Relaxed structures: Pm-3m ScAl3(110) on P21/c SrBiO3(010)

2 cells of ScAl3(110) on 1 of SrBiO3(010), with [1-10] along [100]; the film is strained by +3.9% and +2.9% in the plane and −1.3% along its normal. The learned potential PET-MAD placed the film on the substrate, for up to three pairs of terminations. DFT then relaxed up to 6 Å on each side of the interface, with the rest of the substrate held and the rest of the film rigid, and the same atoms of each slab alone.

The interface (24 Al, 16 Bi, 48 O, 8 Sc and 16 Sr atoms), relaxed in r2SCAN+rVV10:
112
Lattice="5.9366 0 0 0 8.4787 0 0 0 50.4" pbc="T T F"
O 2.017 0.178 7.642
O 2.196 4.132 7.569
O 5.594 2.022 8.227
Sr 3.011 6.359 8.239
Bi 0.302 4.194 8.316
Bi 0.252 0.072 8.624
Sr 3.162 2.161 8.615
O 0.532 6.455 8.683
O 4.297 8.163 9.47
O 4.075 4.813 9.859
O 1.095 3.921 10.333
O 0.988 0.391 10.505
O 3.486 2.247 11.206
Sr 5.824 6.309 11.182
Bi 2.954 0.021 11.53
Bi 2.941 4.277 11.484
Sr 0.01 2.209 11.827
O 2.315 6.28 11.791
O 4.687 4.677 12.671
O 4.83 7.989 12.806
O 1.862 3.75 13.257
O 1.718 0.437 13.391
O 5.32 2.019 14.306
Sr 3.046 6.366 14.251
Bi 0 0 14.561
Bi 0 4.239 14.561
O 0.617 6.46 14.817
Sr 2.891 2.113 14.871
O 4.218 8.042 15.732
O 4.075 4.729 15.866
O 1.107 0.489 16.317
O 1.25 3.802 16.451
Sr 5.859 6.352 17.311
O 3.585 2.22 17.366
Bi 2.968 0 17.622
Bi 2.968 4.239 17.622
Sr 0.078 2.127 17.932
O 2.352 6.259 17.877
O 4.687 4.677 18.792
O 4.83 7.989 18.926
O 1.862 3.75 19.377
O 1.718 0.437 19.511
O 5.32 2.019 20.427
Sr 3.046 6.366 20.372
Bi 0 0 20.682
Bi 0 4.239 20.682
O 0.617 6.46 20.937
Sr 2.891 2.113 20.992
O 4.218 8.042 21.852
O 4.075 4.729 21.986
O 1.107 0.489 22.438
O 1.25 3.802 22.572
Sr 5.859 6.352 23.432
O 3.585 2.22 23.487
Bi 2.968 0 23.742
Bi 2.968 4.239 23.742
O 2.352 6.259 23.997
Sr 0.078 2.127 24.052
O 4.687 4.677 24.913
O 4.83 7.989 25.047
O 1.862 3.75 25.498
O 1.718 0.437 25.632
Sr 3.103 6.356 26.543
Bi 0.04 4.308 26.717
O 5.407 2.142 26.774
Bi 0.036 8.386 26.8
Sr 3.009 2.121 26.874
O 0.802 6.351 27.129
O 3.963 4.599 28.265
O 3.813 7.792 28.543
O 0.974 4.096 29.088
O 0.915 0.03 29.41
O 3.104 2.057 29.356
Sr 5.65 2.074 29.435
Sr 5.76 6.319 29.505
Bi 2.821 4.093 29.986
Bi 2.786 0.06 30.204
O 1.645 6.299 31.615
O 5.09 2.118 31.782
O 4.828 6.175 31.759
Al 0.309 6.251 32.804
Sc 3.215 6.259 32.849
Al 0.52 2.053 32.922
Sc 3.51 2.04 32.968
Al 1.777 4.099 34.323
Al 1.78 8.459 34.323
Al 4.709 4.147 34.509
Al 4.726 8.395 34.465
Sc 0.3 6.276 35.721
Sc 0.244 2.037 35.83
Al 3.215 2.031 35.839
Al 3.258 6.281 35.806
Al 1.778 4.161 37.182
Al 4.71 4.169 37.234
Al 1.773 8.391 37.183
Al 4.704 8.381 37.218
Al 0.254 2.039 38.667
Sc 3.22 2.037 38.692
Al 0.254 6.279 38.667
Sc 3.22 6.276 38.692
Al 1.735 4.157 40.097
Al 4.705 4.157 40.098
Al 1.735 8.397 40.097
Al 4.705 8.397 40.098
Sc 0.251 2.038 41.504
Sc 0.251 6.277 41.504
Al 3.22 2.042 41.756
Al 3.22 6.282 41.756
Al 1.814 4.161 42.847
Al 4.628 4.161 42.848
Al 1.814 8.4 42.847
Al 4.628 8.4 42.848

The slab of P21/c SrBiO3(010) alone (16 Bi, 48 O and 16 Sr atoms), relaxed in r2SCAN+rVV10:
80
Lattice="5.9366 0 0 0 8.4787 0 0 0 38.4" pbc="T T F"
O 2.196 4.132 7.617
O 2.017 0.178 7.691
O 5.594 2.022 8.276
Sr 3.011 6.359 8.288
Bi 0.302 4.194 8.365
Bi 0.252 0.072 8.672
Sr 3.162 2.161 8.664
O 0.532 6.455 8.731
O 4.297 8.163 9.519
O 4.075 4.813 9.908
O 1.095 3.921 10.382
O 0.988 0.391 10.553
Sr 5.824 6.309 11.231
O 3.486 2.247 11.255
Bi 2.941 4.277 11.533
Bi 2.954 0.021 11.579
O 2.315 6.28 11.839
Sr 0.01 2.209 11.875
O 4.687 4.677 12.72
O 4.83 7.989 12.854
O 1.862 3.75 13.305
O 1.718 0.437 13.44
Sr 3.046 6.366 14.3
O 5.32 2.019 14.355
Bi 0 0 14.61
Bi 0 4.239 14.61
Sr 2.891 2.113 14.92
O 0.617 6.46 14.865
O 4.218 8.042 15.78
O 4.075 4.729 15.915
O 1.107 0.489 16.366
O 1.25 3.802 16.5
O 3.585 2.22 17.415
Sr 5.859 6.352 17.36
Bi 2.968 0 17.67
Bi 2.968 4.239 17.67
O 2.352 6.259 17.926
Sr 0.078 2.127 17.98
O 4.687 4.677 18.841
O 4.83 7.989 18.975
O 1.862 3.75 19.426
O 1.718 0.437 19.56
Sr 3.046 6.366 20.421
O 5.32 2.019 20.475
Bi 0 0 20.731
Bi 0 4.239 20.731
Sr 2.891 2.113 21.041
O 0.617 6.46 20.986
O 4.218 8.042 21.901
O 4.075 4.729 22.035
O 1.107 0.489 22.486
O 1.25 3.802 22.62
O 3.585 2.22 23.536
Sr 5.859 6.352 23.481
Bi 2.968 0 23.791
Bi 2.968 4.239 23.791
O 2.352 6.259 24.046
Sr 0.078 2.127 24.101
O 4.687 4.677 24.961
O 4.83 7.989 25.096
O 1.862 3.75 25.547
O 1.718 0.437 25.681
O 5.269 2.04 26.548
Sr 2.972 6.453 26.534
Bi 5.913 4.256 26.814
Bi 5.906 0.042 26.865
O 0.516 6.483 27.146
Sr 2.85 2.074 27.175
O 3.968 4.636 27.853
O 4.059 8.163 28.026
O 1.101 0.575 28.49
O 1.344 3.906 28.897
O 3.544 2.212 29.638
Bi 3.222 4.311 29.729
Sr 0.184 6.406 29.718
Bi 3.266 8.445 30.038
Sr 0.049 2.115 30.13
O 2.613 6.266 30.083
O 4.978 4.427 30.711
O 5.159 8.365 30.789

The strained slab of Pm-3m ScAl3(110) alone (24 Al and 8 Sc atoms), relaxed in r2SCAN+rVV10:
32
Lattice="5.9366 0 0 0 8.4787 0 0 0 23.04" pbc="T T F"
Al 0.264 2.027 6.556
Sc 3.231 2.026 6.579
Al 0.264 6.266 6.556
Sc 3.231 6.265 6.579
Al 1.732 4.146 7.912
Al 4.731 4.146 7.912
Al 1.732 8.385 7.912
Al 4.731 8.385 7.912
Sc 0.264 2.026 9.449
Al 3.232 2.026 9.429
Sc 0.264 6.265 9.449
Al 3.232 6.265 9.429
Al 1.762 4.145 10.806
Al 4.703 4.145 10.807
Al 1.762 8.384 10.806
Al 4.703 8.384 10.807
Al 0.266 2.027 12.274
Sc 3.232 2.024 12.299
Al 0.266 6.266 12.274
Sc 3.232 6.263 12.299
Al 1.747 4.145 13.704
Al 4.717 4.145 13.705
Al 1.747 8.384 13.704
Al 4.717 8.384 13.705
Sc 0.262 2.026 15.111
Sc 0.262 6.265 15.111
Al 3.232 2.03 15.363
Al 3.232 6.269 15.363
Al 1.826 4.148 16.454
Al 4.64 4.149 16.455
Al 1.826 8.388 16.454
Al 4.64 8.388 16.455

The interface (24 Al, 16 Bi, 48 O, 8 Sc and 16 Sr atoms), relaxed in r2SCAN+rVV10:
112
Lattice="5.9366 0 0 0 8.4787 0 0 0 50.4" pbc="T T F"
O 4.599 4.269 7.395
O 1.898 3.98 7.683
Sr 3.134 6.045 8.182
Bi 0.159 0.109 8.629
Sr 3.337 2.408 8.73
Bi 0.197 4.249 8.675
O 0.584 6.333 8.873
O 4.066 8.331 8.932
O 5.718 2.246 9.202
O 4.115 4.814 10.04
O 0.832 0.131 10.634
O 1.094 4.112 10.661
O 3.363 2.263 11.335
Sr 5.891 6.328 11.394
Bi 2.847 0.009 11.66
Bi 2.949 4.298 11.691
Sr 5.91 2.176 11.837
O 2.368 6.308 12.018
O 4.687 4.677 12.829
O 4.83 7.989 12.963
O 1.862 3.75 13.414
O 1.718 0.437 13.549
Sr 3.046 6.366 14.409
O 5.32 2.019 14.464
Bi 0 0 14.719
Bi 0 4.239 14.719
Sr 2.891 2.113 15.029
O 0.617 6.46 14.974
O 4.218 8.042 15.889
O 4.075 4.729 16.024
O 1.107 0.489 16.475
O 1.25 3.802 16.609
O 3.585 2.22 17.524
Sr 5.859 6.352 17.469
Bi 2.968 0 17.779
Bi 2.968 4.239 17.779
O 2.352 6.259 18.035
Sr 0.078 2.127 18.089
O 4.687 4.677 18.95
O 4.83 7.989 19.084
O 1.862 3.75 19.535
O 1.718 0.437 19.669
Sr 3.046 6.366 20.53
O 5.32 2.019 20.584
Bi 0 0 20.84
Bi 0 4.239 20.84
Sr 2.891 2.113 21.15
O 0.617 6.46 21.095
O 4.218 8.042 22.01
O 4.075 4.729 22.144
O 1.107 0.489 22.595
O 1.25 3.802 22.73
O 3.585 2.22 23.645
Sr 5.859 6.352 23.59
Bi 2.968 0 23.9
Bi 2.968 4.239 23.9
Sr 0.078 2.127 24.21
O 2.352 6.259 24.155
O 4.687 4.677 25.07
O 4.83 7.989 25.205
O 1.862 3.75 25.656
O 1.718 0.437 25.79
Sr 3.05 6.362 26.686
O 5.381 2.129 26.889
Bi 0.016 4.29 26.87
Bi 0.026 8.398 26.945
Sr 2.998 2.111 27.024
O 0.733 6.345 27.277
O 3.876 4.601 28.362
O 3.74 7.875 28.619
O 0.85 4.117 29.375
O 2.99 2.071 29.473
Sr 5.572 2.021 29.582
Sr 5.543 6.32 29.577
O 0.812 8.434 29.869
Bi 2.762 4.093 30.145
Bi 2.778 0.046 30.428
O 5.032 2.266 31.953
O 5.009 6.255 31.964
Al 3.618 2.225 33.047
Al 3.582 6.321 33.028
Sc 0.629 6.44 33.142
Sc 0.649 2.148 33.153
O 0.686 0.048 33.497
Al 2.43 0.05 34.344
Al 2.335 4.288 34.458
Al 5.222 0.057 34.718
Al 5.303 4.29 34.72
Sc 3.849 2.161 35.982
Sc 3.844 6.421 35.974
Al 0.894 2.214 36.054
Al 0.89 6.367 36.05
Al 2.335 0.052 37.362
Al 5.339 0.051 37.449
Al 2.351 4.293 37.381
Al 5.348 4.293 37.441
Sc 0.901 2.171 38.895
Al 3.872 2.174 38.87
Sc 0.901 6.41 38.895
Al 3.872 6.413 38.87
Al 2.386 0.053 40.301
Al 5.353 0.053 40.3
Al 2.386 4.292 40.301
Al 5.353 4.292 40.3
Sc 3.868 2.172 41.707
Sc 3.868 6.412 41.707
Al 0.901 2.177 41.959
Al 0.901 6.416 41.959
Al 2.309 0.056 43.051
Al 5.432 0.056 43.05
Al 2.309 4.295 43.051
Al 5.432 4.295 43.05

The slab of P21/c SrBiO3(010) alone (16 Bi, 48 O and 16 Sr atoms), relaxed in r2SCAN+rVV10:
80
Lattice="5.9366 0 0 0 8.4787 0 0 0 38.4" pbc="T T F"
O 4.599 4.269 7.286
O 1.898 3.98 7.574
Sr 3.134 6.045 8.073
Bi 0.159 0.109 8.52
Sr 3.337 2.408 8.622
Bi 0.197 4.249 8.566
O 0.584 6.333 8.764
O 4.066 8.331 8.823
O 5.718 2.246 9.094
O 4.115 4.814 9.931
O 0.832 0.131 10.526
O 1.094 4.112 10.552
O 3.363 2.263 11.226
Sr 5.891 6.328 11.285
Bi 2.847 0.009 11.552
Bi 2.949 4.298 11.582
Sr 5.91 2.176 11.728
O 2.368 6.308 11.91
O 4.687 4.677 12.72
O 4.83 7.989 12.855
O 1.862 3.75 13.306
O 1.718 0.437 13.44
Sr 3.046 6.366 14.3
O 5.32 2.019 14.355
Bi 0 0 14.61
Bi 0 4.239 14.61
Sr 2.891 2.113 14.92
O 0.617 6.46 14.866
O 4.218 8.042 15.781
O 4.075 4.729 15.915
O 1.107 0.489 16.366
O 1.25 3.802 16.5
O 3.585 2.22 17.415
Sr 5.859 6.352 17.361
Bi 2.968 0 17.671
Bi 2.968 4.239 17.671
O 2.352 6.259 17.926
Sr 0.078 2.127 17.981
O 4.687 4.677 18.841
O 4.83 7.989 18.975
O 1.862 3.75 19.426
O 1.718 0.437 19.561
Sr 3.046 6.366 20.421
O 5.32 2.019 20.476
Bi 0 0 20.731
Bi 0 4.239 20.731
Sr 2.891 2.113 21.041
O 0.617 6.46 20.986
O 4.218 8.042 21.901
O 4.075 4.729 22.036
O 1.107 0.489 22.487
O 1.25 3.802 22.621
O 3.585 2.22 23.536
Sr 5.859 6.352 23.481
Bi 2.968 0 23.791
Bi 2.968 4.239 23.791
O 2.352 6.259 24.047
Sr 0.078 2.127 24.101
O 4.687 4.677 24.962
O 4.83 7.989 25.096
O 1.862 3.75 25.547
O 1.718 0.437 25.681
O 5.329 2.075 26.487
Sr 2.946 6.426 26.669
Bi 5.917 0.059 26.814
Bi 5.818 4.248 26.839
Sr 2.919 2.088 27.117
O 0.395 6.497 27.168
O 3.81 4.374 27.872
O 4.073 8.358 27.86
O 1.156 0.557 28.473
O 2.75 6.484 29.305
O 3.539 2.101 29.643
O 1.093 4.083 29.567
Bi 3.156 0.013 29.842
Sr 0.364 6.653 29.755
Bi 3.123 4.349 29.866
Sr 0.167 1.801 30.332
O 4.858 8.22 30.83
O 1.63 0.023 31.125

The interface (24 Al, 16 Bi, 48 O, 8 Sc and 16 Sr atoms), relaxed in r2SCAN+rVV10:
112
Lattice="5.9366 0 0 0 8.4787 0 0 0 50.4" pbc="T T F"
O 2.017 0.178 7.74
O 2.196 4.132 7.666
O 5.594 2.022 8.324
Sr 3.011 6.359 8.337
Bi 0.302 4.194 8.413
Bi 0.252 0.072 8.721
Sr 3.162 2.161 8.712
O 0.532 6.455 8.78
O 4.297 8.163 9.567
O 4.075 4.813 9.956
O 1.095 3.921 10.43
O 0.988 0.391 10.602
O 3.486 2.247 11.303
Sr 5.824 6.309 11.28
Bi 2.954 0.021 11.627
Bi 2.941 4.277 11.581
Sr 0.01 2.209 11.924
O 2.315 6.28 11.888
O 4.687 4.677 12.769
O 4.83 7.989 12.903
O 1.862 3.75 13.354
O 1.718 0.437 13.488
Sr 3.046 6.366 14.349
O 5.32 2.019 14.403
Bi 0 0 14.659
Bi 0 4.239 14.659
O 0.617 6.46 14.914
Sr 2.891 2.113 14.969
O 4.218 8.042 15.829
O 4.075 4.729 15.963
O 1.107 0.489 16.414
O 1.25 3.802 16.549
Sr 5.859 6.352 17.409
O 3.585 2.22 17.464
Bi 2.968 0 17.719
Bi 2.968 4.239 17.719
Sr 0.078 2.127 18.029
O 2.352 6.259 17.974
O 4.687 4.677 18.89
O 4.83 7.989 19.024
O 1.862 3.75 19.475
O 1.718 0.437 19.609
O 5.32 2.019 20.524
Sr 3.046 6.366 20.469
Bi 0 0 20.779
Bi 0 4.239 20.779
O 0.617 6.46 21.035
Sr 2.891 2.113 21.089
O 4.218 8.042 21.95
O 4.075 4.729 22.084
O 1.107 0.489 22.535
O 1.25 3.802 22.669
Sr 5.859 6.352 23.53
O 3.585 2.22 23.584
Bi 2.968 0 23.84
Bi 2.968 4.239 23.84
Sr 0.078 2.127 24.15
O 2.352 6.259 24.095
O 4.687 4.677 25.01
O 4.83 7.989 25.144
O 1.862 3.75 25.595
O 1.718 0.437 25.73
Sr 3.078 6.347 26.629
Bi 0.035 4.311 26.816
Sr 3.032 2.116 26.92
O 5.437 2.147 26.936
Bi 0.035 8.389 26.902
O 0.785 6.354 27.291
O 3.937 4.612 28.335
O 3.753 7.787 28.583
O 0.903 4.124 29.274
O 3.065 2.057 29.36
Sr 5.588 2.107 29.567
Sr 5.651 6.318 29.579
O 0.802 0.036 29.652
Bi 2.792 4.078 30.078
Bi 2.752 0.078 30.272
O 2.041 6.303 31.592
O 5.062 2.472 32.141
O 5.036 6.073 32.079
Al 0.714 6.326 32.817
Al 3.41 6.301 32.793
Al 0.755 2.142 32.879
Al 3.43 2.151 32.876
Sc 5.051 4.22 34.142
Al 2.079 8.477 34.109
Al 2.083 4.218 34.156
Sc 5.043 8.464 34.28
Al 0.599 2.123 35.62
Al 3.568 2.127 35.622
Al 0.581 6.334 35.611
Al 3.572 6.332 35.61
Al 5.051 4.238 37.028
Sc 2.082 8.456 37.038
Sc 2.082 4.242 37.074
Al 5.05 8.457 37.068
Al 0.603 2.11 38.517
Al 3.559 2.111 38.519
Al 0.603 6.349 38.517
Al 3.559 6.35 38.519
Al 2.081 4.234 39.933
Sc 5.046 4.23 39.883
Al 2.081 8.474 39.933
Sc 5.046 8.47 39.883
Al 0.577 2.114 41.431
Al 3.584 2.113 41.433
Al 0.577 6.353 41.431
Al 3.584 6.352 41.433
Sc 2.078 4.233 42.77
Al 5.05 4.234 42.765
Sc 2.078 8.472 42.77
Al 5.05 8.474 42.765

The strained slab of Pm-3m ScAl3(110) alone (24 Al and 8 Sc atoms), relaxed in r2SCAN+rVV10:
32
Lattice="5.9366 0 0 0 8.4787 0 0 0 23.04" pbc="T T F"
Al 0.662 2.115 6.579
Al 3.505 2.115 6.578
Al 0.662 6.354 6.578
Al 3.505 6.354 6.579
Al 2.084 4.235 7.678
Al 2.084 8.474 7.678
Sc 5.052 4.234 7.907
Sc 5.052 8.473 7.907
Al 0.601 2.114 9.324
Al 3.568 2.114 9.323
Al 0.6 6.354 9.324
Al 3.568 6.354 9.323
Sc 2.085 4.234 10.733
Al 5.053 4.233 10.736
Sc 2.085 8.473 10.733
Al 5.053 8.472 10.736
Al 0.607 2.113 12.205
Al 3.563 2.114 12.207
Al 0.607 6.352 12.205
Al 3.563 6.353 12.207
Al 2.085 4.237 13.621
Sc 5.05 4.233 13.571
Al 2.085 8.476 13.621
Sc 5.05 8.472 13.571
Al 0.582 2.116 15.119
Al 3.588 2.115 15.12
Al 0.582 6.356 15.119
Al 3.588 6.355 15.12
Sc 2.083 4.236 16.458
Al 5.055 4.237 16.453
Sc 2.083 8.475 16.458
Al 5.055 8.476 16.453
